Relaxed structures: amorphous Ge0.5Nb0.5O1.93N0.21 on 4H-SiC

The learned potential PET-MAD made the insulator by melting and quenching. DFT then relaxed each cell, the stacks only partly.

A periodic stack with two interfaces, and hydrogen caps where the channel is cut (C120Ge16H24N8Nb16O72Si120), relaxed in r2SCAN:
376
Lattice="9.2284 5.328 0 -9.2284 5.328 0 0 0 46.5491" pbc="T T T"
Si 1.533 2.668 0.014
Si -6.181 5.279 0.046
Si -0.014 5.325 0.008
Si 3.064 5.313 0.045
Si 4.609 2.673 0.062
C 7.702 4.452 0.546
C -0.028 1.802 0.61
C -4.616 4.43 0.621
C -1.571 4.449 0.58
C 1.52 4.438 0.627
C -6.155 7.083 0.632
C -3.072 7.109 0.598
C -0.003 7.098 0.643
C 3.069 7.104 0.606
C 6.134 7.094 0.594
C 1.516 9.743 0.64
C 4.605 4.436 0.681
Si -0.009 1.781 2.5
Si -4.613 4.437 2.513
Si -1.546 4.441 2.497
Si 1.533 4.438 2.516
Si 4.614 4.439 2.538
Si 7.697 4.443 2.48
Si -6.153 7.099 2.519
Si -3.072 7.102 2.507
Si 0.003 7.106 2.516
Si 3.075 7.106 2.507
Si 6.149 7.101 2.499
Si 1.531 9.759 2.514
C -1.538 0.888 3.142
C 1.538 0.888 3.142
C -6.152 3.552 3.142
C -3.076 3.552 3.142
C 0 3.552 3.142
C 3.076 3.552 3.142
C 6.152 3.552 3.142
C -4.614 6.216 3.142
C -1.538 6.216 3.142
C 1.538 6.216 3.142
C 4.614 6.216 3.142
C 0 8.88 3.142
Si -1.538 0.888 5.036
Si 1.538 0.888 5.036
Si -6.152 3.552 5.036
Si -3.076 3.552 5.036
Si 0 3.552 5.036
Si 3.076 3.552 5.036
Si 6.152 3.552 5.036
Si -4.614 6.216 5.036
Si -1.538 6.216 5.036
Si 1.538 6.216 5.036
Si 4.614 6.216 5.036
Si 0 8.88 5.036
C -3.076 1.776 5.666
C 0 1.776 5.666
C 3.076 1.776 5.666
C -7.69 4.44 5.666
C -4.614 4.44 5.666
C -1.538 4.44 5.666
C 1.538 4.44 5.666
C 4.614 4.44 5.666
C 7.69 4.44 5.666
C -3.076 7.104 5.666
C 0 7.104 5.666
C 3.076 7.104 5.666
Si -3.076 1.776 7.554
Si 0 1.776 7.554
Si 3.076 1.776 7.554
Si -7.69 4.44 7.554
Si -4.614 4.44 7.554
Si -1.538 4.44 7.554
Si 1.538 4.44 7.554
Si 4.614 4.44 7.554
Si 7.69 4.44 7.554
Si -3.076 7.104 7.554
Si 0 7.104 7.554
Si 3.076 7.104 7.554
C 0 0 8.178
C -4.614 2.664 8.178
C -1.538 2.664 8.178
C 1.538 2.664 8.178
C 4.614 2.664 8.178
C -6.152 5.328 8.178
C -3.076 5.328 8.178
C 0 5.328 8.178
C 3.076 5.328 8.178
C 6.152 5.328 8.178
C -1.538 7.992 8.178
C 1.538 7.992 8.178
Si 0 0 10.071
Si -4.614 2.664 10.071
Si -1.538 2.664 10.071
Si 1.538 2.664 10.071
Si 4.614 2.664 10.071
Si -6.152 5.328 10.071
Si -3.076 5.328 10.071
Si 0 5.328 10.071
Si 3.076 5.328 10.071
Si 6.152 5.328 10.071
Si -1.538 7.992 10.071
Si 1.538 7.992 10.071
C -3.076 1.776 10.702
C 0 1.776 10.702
C 3.076 1.776 10.702
C -7.69 4.44 10.702
C -4.614 4.44 10.702
C -1.538 4.44 10.702
C 1.538 4.44 10.702
C 4.614 4.44 10.702
C 7.69 4.44 10.702
C -3.076 7.104 10.702
C 0 7.104 10.702
C 3.076 7.104 10.702
H -3.076 1.776 11.772
H 0 1.776 11.772
H 3.076 1.776 11.772
H -7.69 4.44 11.772
H -4.614 4.44 11.772
H -1.538 4.44 11.772
H 1.538 4.44 11.772
H 4.614 4.44 11.772
H 7.69 4.44 11.772
H -3.076 7.104 11.772
H 0 7.104 11.772
H 3.076 7.104 11.772
H -3.076 1.776 15.632
H 0 1.776 15.632
H 3.076 1.776 15.632
H -7.69 4.44 15.632
H -4.614 4.44 15.632
H -1.538 4.44 15.632
H 1.538 4.44 15.632
H 4.614 4.44 15.632
H 7.69 4.44 15.632
H -3.076 7.104 15.632
H 0 7.104 15.632
H 3.076 7.104 15.632
C -3.076 1.776 16.702
C 0 1.776 16.702
C 3.076 1.776 16.702
C -7.69 4.44 16.702
C -4.614 4.44 16.702
C -1.538 4.44 16.702
C 1.538 4.44 16.702
C 4.614 4.44 16.702
C 7.69 4.44 16.702
C -3.076 7.104 16.702
C 0 7.104 16.702
C 3.076 7.104 16.702
Si 0 0 17.333
Si -4.614 2.664 17.333
Si -1.538 2.664 17.333
Si 1.538 2.664 17.333
Si 4.614 2.664 17.333
Si -6.152 5.328 17.333
Si -3.076 5.328 17.333
Si 0 5.328 17.333
Si 3.076 5.328 17.333
Si 6.152 5.328 17.333
Si -1.538 7.992 17.333
Si 1.538 7.992 17.333
C 0 0 19.227
C -4.614 2.664 19.227
C -1.538 2.664 19.227
C 1.538 2.664 19.227
C 4.614 2.664 19.227
C -6.152 5.328 19.227
C -3.076 5.328 19.227
C 0 5.328 19.227
C 3.076 5.328 19.227
C 6.152 5.328 19.227
C -1.538 7.992 19.227
C 1.538 7.992 19.227
Si -3.076 1.776 19.85
Si 0 1.776 19.85
Si 3.076 1.776 19.85
Si -7.69 4.44 19.85
Si -4.614 4.44 19.85
Si -1.538 4.44 19.85
Si 1.538 4.44 19.85
Si 4.614 4.44 19.85
Si 7.69 4.44 19.85
Si -3.076 7.104 19.85
Si 0 7.104 19.85
Si 3.076 7.104 19.85
C -3.076 1.776 21.738
C 0 1.776 21.738
C 3.076 1.776 21.738
C -7.69 4.44 21.738
C -4.614 4.44 21.738
C -1.538 4.44 21.738
C 1.538 4.44 21.738
C 4.614 4.44 21.738
C 7.69 4.44 21.738
C -3.076 7.104 21.738
C 0 7.104 21.738
C 3.076 7.104 21.738
Si -1.538 0.888 22.369
Si 1.538 0.888 22.369
Si -6.152 3.552 22.369
Si -3.076 3.552 22.369
Si 0 3.552 22.369
Si 3.076 3.552 22.369
Si 6.152 3.552 22.369
Si -4.614 6.216 22.369
Si -1.538 6.216 22.369
Si 1.538 6.216 22.369
Si 4.614 6.216 22.369
Si 0 8.88 22.369
C -1.538 0.888 24.262
C 1.538 0.888 24.262
C -6.152 3.552 24.262
C -3.076 3.552 24.262
C 0 3.552 24.262
C 3.076 3.552 24.262
C 6.152 3.552 24.262
C -4.614 6.216 24.262
C -1.538 6.216 24.262
C 1.538 6.216 24.262
C 4.614 6.216 24.262
C 0 8.88 24.262
Si 0.005 1.776 24.896
Si 3.066 1.778 24.891
Si -7.692 4.445 24.909
Si -4.612 4.439 24.875
Si -1.528 4.437 24.876
Si 1.528 4.445 24.908
Si 4.61 4.437 24.899
Si 7.699 4.445 24.905
Si -3.075 7.097 24.868
Si 0.005 7.109 24.907
Si 3.088 7.092 24.907
Si 6.154 7.1 24.9
C -1.516 4.432 26.745
C -3.07 7.082 26.737
C -3.059 1.77 26.81
C 0.025 1.778 26.773
C 3.052 1.787 26.786
C -4.6 4.439 26.763
C 4.61 4.421 26.801
C -7.674 4.451 26.823
C 1.508 4.466 26.802
C 7.714 4.461 26.801
C 0.019 7.131 26.813
C 3.122 7.075 26.824
Si -3.039 5.304 27.318
Si -4.616 7.951 27.343
Si -4.575 2.674 27.403
Si -1.486 2.656 27.399
Si -6.127 5.348 27.385
Si 6.159 5.308 27.405
Si -1.551 8.012 27.397
Si 1.591 7.994 27.404
Si 0.024 0.036 27.484
Si 1.512 2.706 27.453
Si 3.054 5.279 27.471
Si -0.032 5.361 27.452
O -2.922 5.177 29.023
O 6.133 5.161 29.044
O -5.967 5.337 29.044
O -4.633 7.828 28.995
O 1.898 7.997 29.01
O 0.071 0.233 29.106
N -1.452 2.658 29.12
O 1.416 2.823 29.082
O -4.447 2.871 29.105
O 2.921 5.084 29.099
O -0.232 5.487 29.097
N -1.776 7.98 29.083
Ge -2.84 3.45 29.89
Ge -1.522 6.432 29.946
Nb 6.047 3.689 30.258
Ge -5.087 6.431 30.268
Nb 2.988 8.673 30.419
Nb -0.206 1.647 30.489
Nb 2.48 3.9 30.609
O -3.409 6.802 30.937
O 2.897 2.052 31.03
O 4.392 4.06 31.074
O 1.441 9.257 31.241
O -5.235 4.885 31.305
O -1.605 1.297 31.409
O -0.797 6.734 31.514
O 3.523 7.376 31.535
O 0.631 3.096 31.616
N -2.836 3.869 31.593
O -2.021 9.101 31.637
O 2.207 5.136 31.996
O 0.773 0.775 32.398
Nb -3.727 4.973 32.773
Ge 1.253 9.752 32.906
Nb -1.425 7.78 33.029
O -4.819 6.674 33.223
Nb 3.19 6.248 33.344
O 1.816 7.838 33.391
O -2.241 5.959 33.482
Nb 0.683 2.355 33.61
O -0.264 9.16 33.613
O 4.097 4.661 33.876
O -2.944 8.413 33.942
O 4.648 7.295 33.971
O 2.334 2.776 34.135
O -6.808 4.892 34.169
Nb 4.428 2.795 34.291
O -0.469 3.798 34.301
N -3.521 4.263 34.603
O -0.471 6.746 34.665
O 0.37 1.077 35.038
Ge 1.083 7.473 34.978
O 2.254 6.149 35.093
Nb -1.716 4.888 35.216
Nb -3.707 2.493 35.618
Ge -7.717 5.168 35.672
O 6.125 5.957 35.809
O -4.364 7.457 36.01
O 0.998 8.816 36.109
O -2.107 3.363 36.352
O 4.221 7.858 36.905
N -6.831 5.701 37.101
N -1.678 6.216 37.1
Ge 5.809 5.18 37.319
Ge -3.252 7.129 37.357
O 4.133 5.436 37.742
O -3.058 8.847 37.883
O 7.174 5.768 38.316
O 1.291 6.587 38.309
O -4.263 6.25 38.503
Nb 3.162 6.945 38.491
Nb -5.957 5.366 38.626
Ge -0.548 6.488 38.594
O 3.168 8.815 38.951
O -1.013 8.059 39.282
Nb 7.511 4.467 39.642
O -0.837 5.4 39.919
O -6.934 6.05 40.083
O 3.93 6.491 40.122
O -0.231 10.406 40.544
O 6.074 4.907 40.672
Ge -7.952 5.49 41.369
Ge -0.156 5.171 41.577
Ge 4.795 5.985 41.619
O 1.315 4.45 41.711
O 1.966 9.42 42.22
O 6.028 7.14 42.288
O -1.642 4.256 42.369
O -0.356 6.777 42.437
O 4.492 4.509 42.536
O 3.456 7.004 42.549
O 0.778 1.286 42.562
O -4.497 4.285 42.844
O -5.848 6.796 42.939
Nb -2.813 3.298 43.355
Nb 2.958 8.43 43.525
Ge -4.802 5.774 43.86
Ge 1.695 1.108 44.058
Ge -0.035 6.984 44.125
Ge 4.525 4.407 44.24
N -6.246 5.172 44.849
O -3.268 5.369 44.81
N 1.505 7.842 44.751
O 0.285 0.199 44.893
O 1.617 2.63 44.938
O -4.674 2.737 44.859
O -1.786 2.76 44.866
O 4.663 2.768 44.944
O 5.948 5.232 44.903
O -0.054 5.408 44.924
O -1.374 7.884 44.877
O 3.15 5.209 44.962
Si 0.035 0.037 46.483
Si -1.577 2.671 46.512
Si -3.114 5.346 46.514
Si 6.13 5.313 46.539
Si -1.515 7.989 46.513
Si 1.522 7.974 46.525
Si 4.599 7.985 46.516

A periodic stack with two interfaces, and hydrogen caps where the channel is cut (C120Ge16H24N8Nb16O72Si120), relaxed in r2SCAN:
376
Lattice="9.2284 5.328 0 -9.2284 5.328 0 0 0 47.4669" pbc="T T T"
Si -1.531 2.673 0.003
Si 3.08 5.332 0.036
Si -4.609 7.989 0.007
Si 1.56 7.985 0.004
Si 4.607 7.983 0.013
Si 1.544 2.674 0.062
Si -6.151 5.331 0.086
C -0.002 7.093 0.549
C 0.002 1.778 0.637
C -4.621 4.423 0.646
C 1.541 4.444 0.631
C 4.616 4.433 0.62
C -1.565 4.452 0.605
C -3.075 7.104 0.63
C 6.159 7.088 0.567
C -1.504 9.774 0.575
C 1.544 9.756 0.637
C 3.083 1.788 0.654
C 3.081 7.1 0.671
Si -0.001 1.773 2.519
Si 3.08 1.782 2.534
Si -4.615 4.434 2.528
Si -1.545 4.445 2.505
Si 1.538 4.441 2.521
Si 4.615 4.437 2.514
Si -3.075 7.103 2.514
Si -0.003 7.1 2.489
Si 3.077 7.104 2.533
Si 6.154 7.098 2.497
Si -1.529 9.77 2.494
Si 1.537 9.763 2.522
C -1.538 0.888 3.142
C 1.538 0.888 3.142
C -6.152 3.552 3.142
C -3.076 3.552 3.142
C 0 3.552 3.142
C 3.076 3.552 3.142
C 6.152 3.552 3.142
C -4.614 6.216 3.142
C -1.538 6.216 3.142
C 1.538 6.216 3.142
C 4.614 6.216 3.142
C 0 8.88 3.142
Si -1.538 0.888 5.036
Si 1.538 0.888 5.036
Si -6.152 3.552 5.036
Si -3.076 3.552 5.036
Si 0 3.552 5.036
Si 3.076 3.552 5.036
Si 6.152 3.552 5.036
Si -4.614 6.216 5.036
Si -1.538 6.216 5.036
Si 1.538 6.216 5.036
Si 4.614 6.216 5.036
Si 0 8.88 5.036
C -3.076 1.776 5.666
C 0 1.776 5.666
C 3.076 1.776 5.666
C -7.69 4.44 5.666
C -4.614 4.44 5.666
C -1.538 4.44 5.666
C 1.538 4.44 5.666
C 4.614 4.44 5.666
C 7.69 4.44 5.666
C -3.076 7.104 5.666
C 0 7.104 5.666
C 3.076 7.104 5.666
Si -3.076 1.776 7.554
Si 0 1.776 7.554
Si 3.076 1.776 7.554
Si -7.69 4.44 7.554
Si -4.614 4.44 7.554
Si -1.538 4.44 7.554
Si 1.538 4.44 7.554
Si 4.614 4.44 7.554
Si 7.69 4.44 7.554
Si -3.076 7.104 7.554
Si 0 7.104 7.554
Si 3.076 7.104 7.554
C 0 0 8.178
C -4.614 2.664 8.178
C -1.538 2.664 8.178
C 1.538 2.664 8.178
C 4.614 2.664 8.178
C -6.152 5.328 8.178
C -3.076 5.328 8.178
C 0 5.328 8.178
C 3.076 5.328 8.178
C 6.152 5.328 8.178
C -1.538 7.992 8.178
C 1.538 7.992 8.178
Si 0 0 10.071
Si -4.614 2.664 10.071
Si -1.538 2.664 10.071
Si 1.538 2.664 10.071
Si 4.614 2.664 10.071
Si -6.152 5.328 10.071
Si -3.076 5.328 10.071
Si 0 5.328 10.071
Si 3.076 5.328 10.071
Si 6.152 5.328 10.071
Si -1.538 7.992 10.071
Si 1.538 7.992 10.071
C -3.076 1.776 10.702
C 0 1.776 10.702
C 3.076 1.776 10.702
C -7.69 4.44 10.702
C -4.614 4.44 10.702
C -1.538 4.44 10.702
C 1.538 4.44 10.702
C 4.614 4.44 10.702
C 7.69 4.44 10.702
C -3.076 7.104 10.702
C 0 7.104 10.702
C 3.076 7.104 10.702
H -3.076 1.776 11.772
H 0 1.776 11.772
H 3.076 1.776 11.772
H -7.69 4.44 11.772
H -4.614 4.44 11.772
H -1.538 4.44 11.772
H 1.538 4.44 11.772
H 4.614 4.44 11.772
H 7.69 4.44 11.772
H -3.076 7.104 11.772
H 0 7.104 11.772
H 3.076 7.104 11.772
H -3.076 1.776 15.632
H 0 1.776 15.632
H 3.076 1.776 15.632
H -7.69 4.44 15.632
H -4.614 4.44 15.632
H -1.538 4.44 15.632
H 1.538 4.44 15.632
H 4.614 4.44 15.632
H 7.69 4.44 15.632
H -3.076 7.104 15.632
H 0 7.104 15.632
H 3.076 7.104 15.632
C -3.076 1.776 16.702
C 0 1.776 16.702
C 3.076 1.776 16.702
C -7.69 4.44 16.702
C -4.614 4.44 16.702
C -1.538 4.44 16.702
C 1.538 4.44 16.702
C 4.614 4.44 16.702
C 7.69 4.44 16.702
C -3.076 7.104 16.702
C 0 7.104 16.702
C 3.076 7.104 16.702
Si 0 0 17.333
Si -4.614 2.664 17.333
Si -1.538 2.664 17.333
Si 1.538 2.664 17.333
Si 4.614 2.664 17.333
Si -6.152 5.328 17.333
Si -3.076 5.328 17.333
Si 0 5.328 17.333
Si 3.076 5.328 17.333
Si 6.152 5.328 17.333
Si -1.538 7.992 17.333
Si 1.538 7.992 17.333
C 0 0 19.227
C -4.614 2.664 19.227
C -1.538 2.664 19.227
C 1.538 2.664 19.227
C 4.614 2.664 19.227
C -6.152 5.328 19.227
C -3.076 5.328 19.227
C 0 5.328 19.227
C 3.076 5.328 19.227
C 6.152 5.328 19.227
C -1.538 7.992 19.227
C 1.538 7.992 19.227
Si -3.076 1.776 19.85
Si 0 1.776 19.85
Si 3.076 1.776 19.85
Si -7.69 4.44 19.85
Si -4.614 4.44 19.85
Si -1.538 4.44 19.85
Si 1.538 4.44 19.85
Si 4.614 4.44 19.85
Si 7.69 4.44 19.85
Si -3.076 7.104 19.85
Si 0 7.104 19.85
Si 3.076 7.104 19.85
C -3.076 1.776 21.738
C 0 1.776 21.738
C 3.076 1.776 21.738
C -7.69 4.44 21.738
C -4.614 4.44 21.738
C -1.538 4.44 21.738
C 1.538 4.44 21.738
C 4.614 4.44 21.738
C 7.69 4.44 21.738
C -3.076 7.104 21.738
C 0 7.104 21.738
C 3.076 7.104 21.738
Si -1.538 0.888 22.368
Si 1.538 0.888 22.368
Si -6.152 3.552 22.368
Si -3.076 3.552 22.368
Si 0 3.552 22.368
Si 3.076 3.552 22.368
Si 6.152 3.552 22.368
Si -4.614 6.216 22.368
Si -1.538 6.216 22.368
Si 1.538 6.216 22.368
Si 4.614 6.216 22.368
Si 0 8.88 22.368
C -1.538 0.888 24.262
C 1.538 0.888 24.262
C -6.152 3.552 24.262
C -3.076 3.552 24.262
C 0 3.552 24.262
C 3.076 3.552 24.262
C 6.152 3.552 24.262
C -4.614 6.216 24.262
C -1.538 6.216 24.262
C 1.538 6.216 24.262
C 4.614 6.216 24.262
C 0 8.88 24.262
Si -3.079 1.777 24.908
Si -0.009 1.775 24.899
Si 3.073 1.774 24.872
Si -7.691 4.442 24.894
Si -4.61 4.439 24.903
Si -1.543 4.438 24.924
Si 1.541 4.447 24.908
Si 4.612 4.443 24.863
Si -3.076 7.104 24.886
Si -0.003 7.101 24.887
Si 3.079 7.094 24.89
Si -1.527 9.761 24.918
C 3.061 1.779 26.736
C 4.622 4.441 26.721
C -0.004 7.096 26.749
C -0.028 1.779 26.782
C -7.687 4.439 26.78
C -4.604 4.433 26.803
C -1.556 4.44 26.839
C 1.545 4.456 26.827
C -3.09 7.114 26.753
C 3.081 7.081 26.766
C 6.139 7.1 26.822
C -1.512 9.749 26.85
Si 4.596 2.677 27.299
Si 1.528 7.977 27.341
Si 1.516 2.676 27.357
Si -9.204 5.337 27.448
Si -6.132 5.325 27.393
Si -0.007 5.343 27.432
Si 6.156 5.304 27.359
Si 4.591 7.991 27.43
Si -1.559 2.653 27.477
Si 3.123 5.296 27.452
Si -3.105 5.367 27.454
Si -1.534 7.936 27.456
O 1.47 2.615 28.992
O 4.503 2.828 28.956
O 6.09 5.139 28.999
O 1.607 7.876 28.972
O 0.198 0.121 29.109
O -1.657 2.51 29.108
O -0.078 5.383 29.069
N -6.125 5.452 29.109
O -1.531 7.683 29.055
O 4.414 7.985 29.085
N 3.351 5.339 29.224
N -3.177 5.537 29.19
Ge 1.633 0.998 29.681
Ge 2.999 7.086 29.676
Ge -1.512 5.975 29.962
Nb 4.968 4.245 30.194
Nb -4.655 6.079 30.418
Ge -1.656 2.875 30.814
O -1.55 4.542 31.144
O 2.381 1.481 31.227
O -3.947 7.82 31.244
O 2.435 7.093 31.347
O 6.66 4.537 31.361
O -1.374 6.946 31.494
O -0.309 1.995 31.609
O -3.081 2.167 31.642
O -4.492 5.027 31.752
O 4.056 4.87 31.907
O 0.987 4.157 32.032
Nb 2.264 5.463 32.284
Nb -2.171 8.385 32.322
Nb 1.257 2.269 32.67
Ge -3.646 2.202 33.281
O -0.56 8.857 33.295
O -7.905 5.766 33.408
O 2.924 3.186 33.468
O 4.042 8.273 33.656
O -3.406 8.424 33.859
O 5.421 5.908 33.963
Nb 4.38 4.266 34.086
N 2.364 5.938 34.084
Ge 0.53 9.796 34.247
O -2.679 3.225 34.352
N 0.315 2.612 34.505
Ge 2.912 7.527 34.767
Ge -1.175 3.405 35.114
N 1.802 8.907 35.27
O 8.804 5.258 35.53
Ge 0.354 1.462 35.933
O 3.983 4.379 35.906
O -1.151 4.946 35.978
O 3.552 6.995 36.363
O -0.86 2.53 36.779
O -7.493 6.179 36.845
Ge -7.202 4.427 36.87
O 1.565 3.983 37.136
O 1.046 6.298 37.145
Nb 2.923 5.416 37.224
Nb -0.144 4.656 37.574
O -5.576 4.498 37.673
O 1.084 8.963 38.115
O -2.302 9.261 38.131
O -2.784 3.755 38.422
O -4.003 6.987 38.432
O 3.979 4.385 38.503
Nb -4.122 5.097 38.638
Ge 5.358 3.395 38.745
O -0.737 6.135 38.694
Nb 0.853 7.257 38.943
O 2.587 6.604 38.954
O -0.226 3.509 39.205
O -1.586 0.955 39.534
Ge -1.715 2.695 39.477
Ge 7.58 4.526 39.681
O -4.306 4.944 40.415
N -0.376 8.776 40.375
N 5.919 3.903 40.491
O 0.783 6.483 40.864
O -2.444 3.093 41.045
O 3.225 5.038 41.405
O -2.037 6.256 41.566
Ge 4.83 4.565 41.712
Nb -0.818 7.736 41.948
Nb -2.9 4.654 42.003
Nb 1.787 5.966 42.417
O -1.699 8.873 43.149
O -4.323 4.668 43.22
O 0.511 7.312 43.166
O 1.097 4.586 43.334
O -1.651 4.237 43.379
O 5.188 4.753 43.357
O 3.104 6.939 43.446
O -3.75 7.315 43.593
O 0.225 1.97 43.815
O -6.471 6.399 43.755
Nb -0.308 3.625 44.538
Nb -4.726 6.035 44.535
Nb -3.01 8.87 44.614
Ge 1.406 1.126 44.889
Ge 3.107 7.079 45.168
O -1.426 2.766 45.838
O -0.014 5.077 45.806
O 6.143 5.054 45.802
O -8.955 5.411 45.788
O -3.418 5.402 45.834
O -4.538 7.946 45.808
O 1.714 7.933 45.828
O 4.498 7.932 45.825
O -1.735 8.048 45.792
O 1.502 2.663 45.864
O -6.19 5.497 45.917
O 3.088 5.46 45.86
Si -9.175 5.343 47.432
Si -0.005 5.294 47.432
Si 6.159 5.294 47.437
Si -1.549 7.989 47.437
Si -3.125 5.334 47.461
